Relaxed point defects in HfSnO4 (P2/c)

Each is one defect in a periodic cell, named by the atoms that it adds and removes. Nearby atoms may have rearranged, and its site needn't be the most stable one. Unless it was free, the lattice is the bulk crystal's, which may come from another functional.

F in place of one O atom (FHf16O63Sn16, charge -1), loosely relaxed in r2SCAN:
96
Lattice="9.658 -5.7395 0.1359 -9.658 -5.7395 -0.1359 -0.0556 -5.7395 -10.4695" pbc="T T T"
O -1.384 -15.025 -10.115
O -5.975 -12.11 -10.133
O -6.245 -9.257 -10.104
O -1.379 -9.256 -10.083
O -1.175 -6.414 -10.103
O -1.104 -12.128 -10.038
O 3.721 -12.03 -10.048
O 3.477 -9.225 -10.018
Hf -0.15 -16.384 -9.213
Sn -2.406 -13.429 -9.198
Sn 2.424 -13.287 -9.184
Hf -4.851 -10.518 -9.231
Hf -0.042 -10.496 -9.155
Sn -2.486 -7.687 -9.19
Hf 4.821 -10.472 -9.101
Sn 2.372 -7.648 -9.114
F 0.917 -14.739 -8.694
O -3.69 -12.138 -8.369
O 1.067 -12.088 -8.259
O -3.551 -9.245 -8.303
O 5.918 -12.072 -8.211
O 1.281 -9.233 -8.235
O 6.138 -9.24 -8.153
O 1.044 -6.355 -8.239
O -6.132 -7.833 -7.664
O -5.764 -10.982 -7.56
O -1.368 -7.982 -7.471
O -1.321 -13.736 -7.444
O -1.12 -10.841 -7.437
O 3.73 -10.816 -7.388
O 3.486 -7.997 -7.403
O -1.102 -5.121 -7.416
Sn -7.335 -9.691 -6.675
Sn -2.445 -9.571 -6.577
Hf -4.871 -6.722 -6.627
Hf -0.014 -12.454 -6.518
Sn 2.398 -9.567 -6.509
Hf 4.853 -6.754 -6.516
Hf -0.044 -6.745 -6.462
Sn 7.237 -9.573 -6.418
O -3.726 -10.884 -5.711
O -3.564 -8.006 -5.697
O 1.066 -10.827 -5.647
O 5.901 -10.85 -5.578
O 1.288 -8.028 -5.597
O 1.212 -13.616 -5.498
O 6.158 -8.005 -5.537
O 0.994 -5.327 -5.447
O -6.15 -9.213 -4.862
O -1.337 -9.221 -4.854
O -5.937 -6.347 -4.896
O -1.127 -12.064 -4.809
O 3.5 -9.236 -4.78
O -1.2 -6.373 -4.79
O 3.737 -6.381 -4.775
O -1.324 -3.504 -4.83
Hf -4.862 -10.499 -4.037
Sn -7.25 -7.659 -4.028
Sn -2.474 -7.671 -3.958
Hf -0.009 -10.473 -3.93
Hf 4.812 -10.498 -3.86
Sn 2.41 -7.643 -3.888
Hf -0.034 -4.765 -3.876
Sn 7.246 -7.652 -3.829
O -3.539 -9.249 -3.078
O -3.773 -6.374 -3.097
O 1.103 -12.074 -3.022
O 1.316 -9.235 -2.988
O 1.091 -6.38 -2.987
O 5.939 -6.361 -2.968
O 1.28 -3.484 -2.951
O 6.145 -9.244 -2.936
O -6.171 -7.971 -2.275
O -5.923 -5.116 -2.26
O -1.089 -10.875 -2.209
O -1.325 -8.006 -2.24
O 3.545 -7.999 -2.178
O -1.123 -5.158 -2.16
O 3.737 -5.121 -2.154
O -1.322 -2.265 -2.234
Sn -2.42 -9.582 -1.374
Hf -4.826 -6.743 -1.366
Hf 0.029 -1.02 -1.362
Sn 2.418 -9.571 -1.262
Hf -0.007 -6.744 -1.308
Hf 4.854 -6.717 -1.28
Sn -2.427 -3.842 -1.342
Sn 2.422 -3.839 -1.266
O -3.502 -8.007 -0.454
O 1.405 -7.911 -0.455
O -3.717 -5.152 -0.5
O 1.086 -10.878 -0.416
O 1.101 -5.116 -0.401
O 5.948 -5.126 -0.36
O 1.31 -2.248 -0.36
O 6.124 -8.008 -0.314

F in place of one O atom (FHf16O63Sn16, atomic moments summing to 0.9 μB), loosely relaxed in r2SCAN:
96
Lattice="9.658 -5.7395 0.1359 -9.658 -5.7395 -0.1359 -0.0556 -5.7395 -10.4695" pbc="T T T"
O -6.159 -9.292 -10.213
O -1.35 -14.963 -10.079
O -5.966 -12.121 -10.127
O 3.786 -12.047 -10.059
O -1.392 -9.199 -10.117
O -1.149 -6.363 -10.064
O -1.098 -12.096 -9.997
O 3.466 -9.227 -10.028
Hf -0.03 -16.236 -9.172
Sn -2.45 -13.395 -9.188
Sn 2.461 -13.437 -9.182
Hf -4.872 -10.517 -9.225
Hf -0.136 -10.395 -9.174
Sn -2.49 -7.622 -9.208
Hf 4.791 -10.49 -9.119
Sn 2.368 -7.662 -9.13
O -3.772 -12.111 -8.332
O -3.549 -9.236 -8.333
O 1.043 -6.386 -8.269
O 1.268 -15.027 -8.209
O 5.874 -12.086 -8.192
O 1.265 -9.253 -8.237
O 6.119 -9.235 -8.167
F 0.958 -11.953 -8.113
O -1.343 -13.712 -7.458
O -5.967 -10.888 -7.514
O -6.106 -8.07 -7.471
O -1.353 -7.989 -7.497
O -1.164 -10.85 -7.429
O 3.674 -10.874 -7.392
O 3.472 -7.998 -7.404
O -1.132 -5.127 -7.446
Sn -7.282 -9.579 -6.64
Sn -2.472 -9.545 -6.584
Hf -4.877 -6.726 -6.616
Sn 2.371 -9.575 -6.51
Hf -0.038 -6.724 -6.548
Hf 4.787 -6.732 -6.48
Hf -0.134 -12.464 -6.42
Sn 7.212 -9.579 -6.445
O -3.781 -10.846 -5.733
O -3.544 -7.973 -5.682
O 1.272 -13.703 -5.621
O 1.03 -10.856 -5.64
O 5.893 -10.855 -5.577
O 1.286 -7.981 -5.621
O 6.121 -7.984 -5.56
O 1.057 -5.126 -5.635
O -6.204 -9.248 -4.893
O -1.347 -9.224 -4.858
O -5.961 -6.361 -4.892
O -1.332 -3.477 -4.858
O -1.167 -12.076 -4.778
O 3.491 -9.234 -4.799
O -1.123 -6.354 -4.823
O 3.718 -6.356 -4.759
Hf -4.845 -10.474 -4.003
Sn -7.275 -7.654 -4.022
Sn -2.435 -7.641 -3.958
Hf -0.026 -10.454 -3.905
Hf 4.796 -10.506 -3.872
Sn 2.401 -7.636 -3.898
Hf -0.027 -4.76 -3.917
Sn 7.191 -7.669 -3.818
O -3.526 -9.219 -3.067
O -3.755 -6.358 -3.101
O 1.059 -12.1 -3.042
O 1.329 -9.245 -3.044
O 1.079 -6.354 -3.018
O 5.921 -6.332 -2.993
O 1.279 -3.493 -2.983
O 6.109 -9.239 -2.943
O -6.171 -7.986 -2.296
O -5.933 -5.144 -2.287
O -1.089 -10.848 -2.194
O -1.314 -7.974 -2.241
O 3.518 -7.989 -2.189
O -1.109 -5.115 -2.192
O 3.724 -5.11 -2.155
O -1.347 -2.247 -2.243
Hf -4.834 -6.741 -1.379
Sn -2.45 -3.833 -1.361
Sn 2.411 -9.594 -1.308
Sn -2.4 -9.548 -1.341
Hf 0.01 -6.73 -1.286
Hf 4.842 -6.714 -1.276
Sn 2.403 -3.843 -1.267
Hf -0.014 -0.998 -1.312
O 1.285 -8.057 -0.485
O -3.726 -5.138 -0.482
O 1.102 -10.892 -0.423
O -3.495 -7.972 -0.447
O 1.088 -5.124 -0.356
O 5.963 -5.102 -0.362
O 1.293 -2.268 -0.373
O 6.141 -7.981 -0.335

F in place of one O atom (FHf40O159Sn40, charge +1), relaxed in r2SCAN:
240
Lattice="14.5148 0 5.4386 9.6302 -11.4791 -5.0988 9.6302 11.4791 -5.0988" pbc="T T T"
Sn 16.853 -1.908 -8.92
Hf 19.267 0.987 -8.895
O 15.535 -0.619 -8.059
O 15.759 -3.496 -8.031
O 20.369 -0.609 -7.994
O 15.768 2.246 -8.027
O 17.957 -2.234 -7.195
O 18.194 0.64 -7.167
O 17.973 3.51 -7.194
O 22.789 -2.24 -7.125
O 23.017 0.629 -7.103
Hf 14.467 -6.725 -6.358
Sn 12.038 -3.834 -6.368
Sn 12.037 1.912 -6.372
Sn 12.038 7.653 -6.372
Sn 16.864 -3.825 -6.306
Hf 14.45 -0.987 -6.339
Hf 19.28 -0.981 -6.274
Sn 16.862 1.91 -6.3
Hf 14.451 4.754 -6.34
Sn 21.693 -3.824 -6.234
Hf 24.106 -0.987 -6.193
Sn 21.695 1.912 -6.235
Hf 19.199 4.748 -6.158
O 10.969 -7.984 -5.465
O 10.721 -5.121 -5.47
O 10.923 -2.266 -5.466
O 10.719 0.614 -5.515
O 10.946 3.495 -5.481
O 10.719 6.362 -5.514
O 10.948 9.24 -5.48
O 15.772 -7.984 -5.416
O 15.542 -5.119 -5.445
O 20.374 -5.116 -5.377
O 15.769 -2.245 -5.413
O 20.602 -2.233 -5.352
O 15.547 0.62 -5.439
O 20.371 0.636 -5.38
O 15.777 3.499 -5.414
O 20.604 3.514 -5.36
O 15.559 6.36 -5.446
O 25.43 -2.242 -5.273
O 25.204 0.625 -5.309
O 30.036 0.626 -5.236
O 13.185 -9.301 -4.694
O 13.366 -6.374 -4.62
O 13.143 -3.506 -4.645
O 17.968 -3.497 -4.58
O 13.365 -0.631 -4.616
O 18.195 -0.614 -4.552
O 13.144 2.239 -4.646
O 17.982 2.266 -4.585
O 13.375 5.113 -4.615
O 13.145 7.977 -4.646
O 17.982 7.969 -4.591
O 18.195 -6.366 -4.549
O 22.798 -3.495 -4.505
O 23.024 -0.613 -4.481
O 22.802 2.253 -4.518
O 18.17 5.113 -4.516
O 23.024 5.123 -4.481
O 27.858 -0.621 -4.407
O 27.635 2.247 -4.444
O 32.689 -0.613 -4.341
Sn 12.164 -7.762 -3.811
Sn 7.223 -7.648 -3.817
Hf 9.564 -4.653 -3.836
Sn 12.051 -1.926 -3.753
Hf 9.64 0.981 -3.792
Sn 7.229 3.822 -3.829
Sn 12.052 3.823 -3.754
Hf 9.639 6.724 -3.787
Sn 12.052 9.564 -3.752
Hf 14.505 -10.537 -3.718
Sn 16.879 -7.659 -3.689
Hf 14.469 -4.753 -3.717
Hf 19.284 -4.759 -3.66
Sn 16.878 -1.911 -3.691
Hf 14.453 0.973 -3.72
Hf 19.292 0.989 -3.651
Sn 16.844 3.803 -3.664
Hf 14.465 6.722 -3.721
Sn 16.889 9.55 -3.689
Hf 24.117 -4.749 -3.575
Sn 21.703 -1.901 -3.628
Hf 24.125 0.993 -3.586
Sn 21.711 3.831 -3.619
Hf 19.307 6.756 -3.622
Sn 26.538 -1.912 -3.547
Hf 28.953 0.989 -3.514
Sn 26.54 3.826 -3.55
O 5.912 -6.355 -2.96
O 5.901 -0.614 -2.963
O 5.907 5.117 -2.973
O 10.971 -9.202 -2.882
F 10.784 -6.382 -2.879
O 6.144 -3.499 -2.944
O 10.963 -3.543 -2.865
O 10.728 -0.641 -2.898
O 6.13 2.245 -2.932
O 10.958 2.236 -2.863
O 10.733 5.115 -2.895
O 10.957 7.984 -2.862
O 15.788 -9.242 -2.796
O 15.554 -6.369 -2.83
O 20.391 -6.357 -2.755
O 15.784 -3.502 -2.795
O 15.554 -0.632 -2.826
O 20.385 -0.615 -2.763
O 15.779 2.224 -2.786
O 15.553 5.113 -2.816
O 20.38 5.12 -2.77
O 15.793 7.973 -2.798
O 15.572 10.838 -2.82
O 25.221 -6.356 -2.668
O 20.601 -3.487 -2.746
O 25.215 -0.623 -2.693
O 20.617 2.248 -2.734
O 25.447 2.243 -2.659
O 25.219 5.118 -2.694
O 20.624 7.989 -2.718
O 25.442 -3.498 -2.648
O 8.589 -5.133 -2.078
O 8.348 -2.266 -2.128
O 8.554 0.613 -2.07
O 8.331 3.494 -2.1
O 8.554 6.363 -2.066
O 13.152 -7.972 -2.037
O 17.986 -7.981 -1.962
O 13.365 -5.128 -2.004
O 13.15 -2.25 -2.026
O 17.981 -2.239 -1.965
O 13.378 0.617 -1.993
O 13.155 3.498 -2.024
O 17.978 3.495 -1.957
O 13.384 6.366 -1.994
O 17.996 9.226 -1.963
O 18.213 -10.858 -1.928
O 22.816 -7.971 -1.878
O 18.213 -5.116 -1.926
O 22.804 -2.241 -1.901
O 18.208 0.629 -1.931
O 23.042 0.622 -1.866
O 22.816 3.497 -1.896
O 18.213 6.365 -1.929
O 23.041 6.362 -1.861
O 23.048 -5.113 -1.832
O 27.872 -5.12 -1.796
O 27.637 -2.242 -1.818
O 27.872 0.624 -1.792
O 27.648 3.497 -1.826
O 27.875 6.363 -1.793
Sn 7.24 -3.83 -1.217
Hf 4.823 -0.997 -1.242
Hf 9.649 -0.989 -1.173
Sn 7.24 1.911 -1.21
Hf 9.652 4.751 -1.173
Sn 16.896 -9.565 -1.067
Hf 14.488 -6.717 -1.095
Sn 12.063 -3.829 -1.127
Sn 16.895 -3.822 -1.069
Hf 14.477 -0.99 -1.103
Sn 12.062 1.913 -1.134
Sn 16.889 1.909 -1.056
Hf 14.468 4.758 -1.092
Sn 16.888 7.652 -1.064
Sn 21.723 -9.564 -0.997
Hf 19.307 -6.727 -1.035
Hf 24.145 -6.728 -0.955
Sn 21.692 -3.818 -1.033
Hf 19.299 -0.981 -1.04
Hf 24.135 -0.989 -0.973
Sn 21.725 1.912 -1.005
Hf 19.307 4.749 -1.035
Hf 24.14 4.752 -0.967
Sn 21.732 7.655 -0.991
Hf 19.307 10.494 -1.032
O 1.092 0.627 -0.416
O 5.934 0.605 -0.353
O 10.725 -5.132 -0.286
O 6.157 -2.247 -0.323
O 10.744 0.616 -0.278
O 15.802 -7.98 -0.177
O 15.569 -5.114 -0.214
O 10.966 -2.253 -0.241
O 15.797 -2.245 -0.174
O 15.571 0.618 -0.206
O 10.969 3.496 -0.241
O 15.797 3.501 -0.174
O 15.572 6.364 -0.195
O 20.64 -7.972 -0.105
O 20.412 -5.116 -0.14
O 20.619 -2.24 -0.116
O 20.403 0.623 -0.145
O 20.631 3.496 -0.114
O 20.403 6.363 -0.147
O 20.634 9.239 -0.108
O 3.754 -0.643 0.483
O 8.342 2.236 0.519
O 13.165 -3.5 0.594
O 8.571 -0.632 0.552
O 13.395 -0.623 0.621
O 13.168 2.244 0.593
O 13.396 5.12 0.636
O 22.839 -9.221 0.725
O 18.229 -6.359 0.69
O 18 -3.496 0.655
O 22.81 -3.462 0.691
O 18.225 -0.619 0.684
O 23.052 -0.622 0.748
O 17.996 2.247 0.662
O 22.833 2.238 0.721
O 18.226 5.12 0.684
O 17.998 7.984 0.658
O 22.836 7.988 0.729
O 23.108 -6.36 0.814
O 23.057 5.118 0.753
Hf 9.665 0.984 1.448
Hf 14.494 -4.749 1.521
Sn 12.08 -1.907 1.482
Sn 16.908 -1.91 1.548
Hf 14.485 0.984 1.513
Sn 12.076 3.825 1.488
Sn 16.905 3.838 1.548
Hf 19.319 -4.751 1.58
Sn 21.717 -1.886 1.609
Hf 19.324 0.993 1.575
Hf 19.323 6.731 1.576
O 10.759 -0.624 2.343
O 15.816 -3.495 2.441
O 15.591 -0.618 2.412
O 10.985 2.243 2.377
O 15.804 2.252 2.435
O 13.188 -2.242 3.206
O 13.413 0.626 3.242
O 18.021 -2.251 3.267
O 18.243 0.607 3.293
O 18.012 3.494 3.273
Hf 14.508 -0.989 4.131
Sn 16.922 1.889 4.13

F in place of one O atom (FHf16O63Sn16, charge +1), loosely relaxed in HSE06:
96
Lattice="9.658 -5.7395 0.1359 -9.658 -5.7395 -0.1359 -0.0556 -5.7395 -10.4695" pbc="T T T"
O -6.16 -9.303 -10.2
O -1.362 -14.973 -10.088
O -5.956 -12.129 -10.122
O -1.393 -9.201 -10.115
O -1.148 -6.358 -10.057
O -1.089 -12.104 -9.997
O 3.679 -12.112 -9.979
O 3.449 -9.242 -10.022
Hf -0.046 -16.244 -9.172
Sn 2.482 -13.508 -9.185
Sn -2.451 -13.402 -9.192
Hf -4.843 -10.544 -9.229
Hf -0.122 -10.392 -9.209
Sn -2.49 -7.626 -9.204
Hf 4.774 -10.482 -9.085
Sn 2.366 -7.661 -9.13
O 1.296 -14.955 -8.256
O -3.767 -12.117 -8.327
F 1.096 -12.126 -8.255
O -3.539 -9.245 -8.319
O 1.046 -6.37 -8.271
O 5.857 -12.099 -8.199
O 1.277 -9.273 -8.238
O 6.116 -9.242 -8.165
O -1.343 -13.708 -7.466
O -5.956 -10.846 -7.51
O -6.201 -7.972 -7.549
O -1.354 -7.987 -7.498
O -1.099 -10.859 -7.45
O 3.68 -10.853 -7.369
O 3.46 -7.98 -7.401
O -1.123 -5.107 -7.441
Sn -7.284 -9.566 -6.642
Sn -2.449 -9.557 -6.585
Hf -4.867 -6.716 -6.604
Sn 2.373 -9.558 -6.5
Hf -0.039 -6.72 -6.545
Hf 4.786 -6.721 -6.47
Hf -0.118 -12.457 -6.434
Sn 7.208 -9.57 -6.441
O 1.032 -10.859 -5.662
O -3.768 -10.847 -5.729
O -3.532 -7.973 -5.693
O 1.05 -5.106 -5.653
O 1.283 -13.703 -5.634
O 5.879 -10.852 -5.591
O 1.286 -7.976 -5.613
O 6.121 -7.978 -5.558
O -6.184 -9.232 -4.927
O -1.347 -9.241 -4.86
O -5.955 -6.367 -4.89
O -1.349 -3.489 -4.854
O -1.145 -12.105 -4.795
O 3.47 -9.24 -4.777
O -1.116 -6.365 -4.817
O 3.715 -6.359 -4.75
Hf -4.849 -10.482 -4.002
Sn -7.274 -7.655 -4.031
Sn -2.433 -7.656 -3.958
Hf -0.02 -10.467 -3.905
Hf 4.794 -10.511 -3.865
Sn 2.397 -7.641 -3.889
Hf -0.029 -4.762 -3.919
Sn 7.188 -7.669 -3.816
O -3.522 -9.235 -3.065
O -3.757 -6.37 -3.11
O 1.059 -12.101 -3.044
O 1.301 -9.227 -2.999
O 1.074 -6.36 -3.02
O 5.892 -6.361 -2.973
O 1.296 -3.497 -2.998
O 6.116 -9.246 -2.941
O -6.174 -7.982 -2.307
O -5.929 -5.132 -2.276
O -1.103 -10.846 -2.201
O -1.324 -7.974 -2.229
O 3.493 -7.978 -2.164
O -1.096 -5.111 -2.178
O -1.353 -2.239 -2.242
O 3.723 -5.105 -2.14
Hf -4.832 -6.74 -1.386
Sn -2.448 -3.821 -1.364
Sn -2.424 -9.561 -1.338
Sn 2.413 -9.587 -1.303
Hf 0.003 -6.723 -1.297
Hf 4.819 -6.703 -1.255
Sn 2.401 -3.827 -1.273
Hf -0.019 -0.987 -1.316
O -3.72 -5.133 -0.492
O 1.088 -10.856 -0.429
O -3.495 -7.975 -0.445
O 1.348 -7.981 -0.365
O 1.083 -5.11 -0.38
O 1.299 -2.251 -0.374
O 6.136 -7.971 -0.325
O 5.907 -5.107 -0.344

F in place of one O atom (FHf16O63Sn16, atomic moments summing to 0.9 μB), loosely relaxed in HSE06:
96
Lattice="9.658 -5.7395 0.1359 -9.658 -5.7395 -0.1359 -0.0556 -5.7395 -10.4695" pbc="T T T"
O -6.163 -9.305 -10.216
O -1.356 -14.968 -10.077
O -5.962 -12.13 -10.122
O 3.795 -12.06 -10.052
O -1.4 -9.206 -10.115
O -1.147 -6.374 -10.059
O -1.093 -12.104 -9.993
O 3.455 -9.237 -10.026
Hf -0.033 -16.245 -9.17
Sn 2.474 -13.457 -9.19
Sn -2.45 -13.4 -9.188
Hf -4.867 -10.526 -9.225
Hf -0.14 -10.398 -9.174
Sn -2.49 -7.63 -9.205
Hf 4.794 -10.495 -9.12
Sn 2.366 -7.666 -9.13
O -3.775 -12.121 -8.333
O -3.544 -9.243 -8.33
O 1.036 -6.395 -8.272
O 1.277 -15.045 -8.21
O 5.871 -12.095 -8.195
O 1.269 -9.259 -8.237
O 6.126 -9.242 -8.166
F 0.948 -11.952 -8.116
O -1.348 -13.708 -7.458
O -5.962 -10.883 -7.512
O -6.11 -8.068 -7.471
O -1.361 -7.985 -7.493
O 3.676 -10.87 -7.391
O -1.166 -10.842 -7.426
O 3.464 -7.993 -7.406
O -1.131 -5.121 -7.44
Sn -7.28 -9.577 -6.639
Sn -2.473 -9.542 -6.581
Hf -4.878 -6.724 -6.616
Sn 2.371 -9.57 -6.509
Hf -0.039 -6.721 -6.547
Hf 4.784 -6.729 -6.477
Hf -0.136 -12.458 -6.418
Sn 7.211 -9.576 -6.443
O -3.788 -10.839 -5.736
O -3.537 -7.967 -5.683
O 1.276 -13.698 -5.625
O 1.025 -10.849 -5.646
O 5.887 -10.847 -5.581
O 1.293 -7.975 -5.621
O 6.128 -7.978 -5.56
O 1.052 -5.12 -5.641
O -6.211 -9.255 -4.893
O -1.354 -9.23 -4.855
O -5.956 -6.37 -4.888
O -1.34 -3.485 -4.857
O -1.164 -12.085 -4.773
O 3.483 -9.242 -4.8
O -1.118 -6.362 -4.816
O 3.72 -6.365 -4.751
Hf -4.847 -10.478 -4.002
Sn -7.277 -7.66 -4.026
Sn -2.436 -7.647 -3.958
Hf -0.026 -10.459 -3.906
Hf 4.792 -10.509 -3.871
Sn 2.401 -7.645 -3.896
Hf -0.026 -4.764 -3.918
Sn 7.19 -7.676 -3.818
O -3.521 -9.225 -3.066
O -3.758 -6.364 -3.106
O 1.055 -12.108 -3.046
O 1.332 -9.253 -3.045
O 1.075 -6.362 -3.024
O 5.917 -6.34 -2.998
O 1.285 -3.499 -2.984
O 6.113 -9.245 -2.941
O -6.177 -7.979 -2.299
O -5.93 -5.138 -2.282
O -1.086 -10.84 -2.191
O -1.322 -7.969 -2.239
O 3.514 -7.984 -2.188
O -1.107 -5.106 -2.19
O -1.354 -2.24 -2.243
O 3.727 -5.104 -2.148
Hf -4.835 -6.736 -1.38
Sn -2.449 -3.826 -1.362
Sn 2.409 -9.591 -1.313
Sn -2.4 -9.545 -1.341
Hf 0.011 -6.726 -1.29
Hf 4.845 -6.71 -1.277
Sn 2.401 -3.836 -1.27
Hf -0.014 -0.993 -1.312
O 1.293 -8.051 -0.492
O -3.73 -5.13 -0.489
O 1.095 -10.883 -0.427
O -3.488 -7.965 -0.448
O 1.082 -5.116 -0.362
O 5.959 -5.093 -0.368
O 1.301 -2.26 -0.375
O 6.149 -7.976 -0.334

F in place of one O atom (FHf16O63Sn16, charge -1), loosely relaxed in HSE06:
96
Lattice="9.658 -5.7395 0.1359 -9.658 -5.7395 -0.1359 -0.0556 -5.7395 -10.4695" pbc="T T T"
O -6.163 -9.319 -10.242
O -1.352 -14.961 -10.065
O -5.962 -12.132 -10.123
O 3.862 -11.98 -10.117
O -1.404 -9.205 -10.121
O -1.15 -6.388 -10.062
O -1.084 -12.099 -9.982
O 3.465 -9.223 -10.032
Hf -0.026 -16.25 -9.165
Sn -2.445 -13.394 -9.181
Sn 2.411 -13.365 -9.174
Hf -4.901 -10.497 -9.225
Hf -0.152 -10.389 -9.157
Sn -2.492 -7.63 -9.204
Hf 4.815 -10.491 -9.144
Sn 2.368 -7.667 -9.131
O -3.777 -12.118 -8.342
O -3.545 -9.241 -8.342
O 1.021 -6.429 -8.273
O 5.873 -12.091 -8.199
O 1.269 -9.247 -8.239
O 6.137 -9.23 -8.16
O 1.232 -15.157 -8.138
F 0.909 -11.818 -8.013
O -1.342 -13.703 -7.452
O -5.969 -10.914 -7.514
O -1.364 -7.989 -7.494
O 3.679 -10.873 -7.404
O -1.205 -10.836 -7.416
O -6.026 -8.142 -7.355
O 3.469 -8.003 -7.411
O -1.151 -5.145 -7.438
Sn -7.274 -9.587 -6.633
Sn -2.488 -9.532 -6.58
Hf -4.887 -6.73 -6.623
Sn 2.371 -9.577 -6.514
Hf -0.041 -6.724 -6.547
Hf 4.788 -6.734 -6.492
Hf -0.143 -12.463 -6.401
Sn 7.217 -9.579 -6.446
O -3.799 -10.834 -5.746
O -3.534 -7.96 -5.677
O 1.271 -13.695 -5.612
O 1.026 -10.843 -5.628
O 5.899 -10.842 -5.57
O 1.298 -7.975 -5.627
O 6.137 -7.974 -5.563
O 1.056 -5.137 -5.625
O -6.239 -9.283 -4.852
O -1.355 -9.226 -4.855
O -5.957 -6.369 -4.883
O -1.331 -3.477 -4.862
O -1.172 -12.073 -4.761
O 3.5 -9.238 -4.82
O -1.121 -6.358 -4.813
O 3.728 -6.372 -4.755
Hf -4.839 -10.474 -4.004
Sn -7.276 -7.661 -4.02
Sn -2.44 -7.642 -3.962
Hf 4.79 -10.509 -3.878
Hf -0.024 -10.449 -3.904
Sn 2.405 -7.648 -3.901
Hf -0.024 -4.761 -3.918
Sn 7.192 -7.679 -3.82
O 1.369 -9.28 -3.088
O -3.519 -9.219 -3.067
O -3.757 -6.359 -3.104
O 1.052 -12.114 -3.046
O 1.077 -6.356 -3.031
O 5.936 -6.325 -3.015
O 1.275 -3.497 -2.97
O 6.109 -9.241 -2.944
O -6.177 -7.973 -2.294
O -1.325 -7.959 -2.253
O -5.929 -5.141 -2.288
O -1.069 -10.833 -2.183
O 3.526 -7.979 -2.201
O -1.121 -5.099 -2.203
O 3.729 -5.098 -2.161
O -1.357 -2.237 -2.244
Hf -4.834 -6.731 -1.376
Sn -2.456 -3.825 -1.364
Sn 2.409 -9.594 -1.313
Sn -2.377 -9.526 -1.343
Hf 0.013 -6.723 -1.293
Hf 4.865 -6.707 -1.29
Sn 2.407 -3.837 -1.268
Hf -0.008 -0.995 -1.308
O 1.211 -8.111 -0.629
O -3.731 -5.129 -0.484
O 1.103 -10.908 -0.422
O -3.477 -7.952 -0.45
O 1.082 -5.113 -0.354
O 6.007 -5.077 -0.383
O 1.301 -2.268 -0.374
O 6.152 -7.977 -0.337
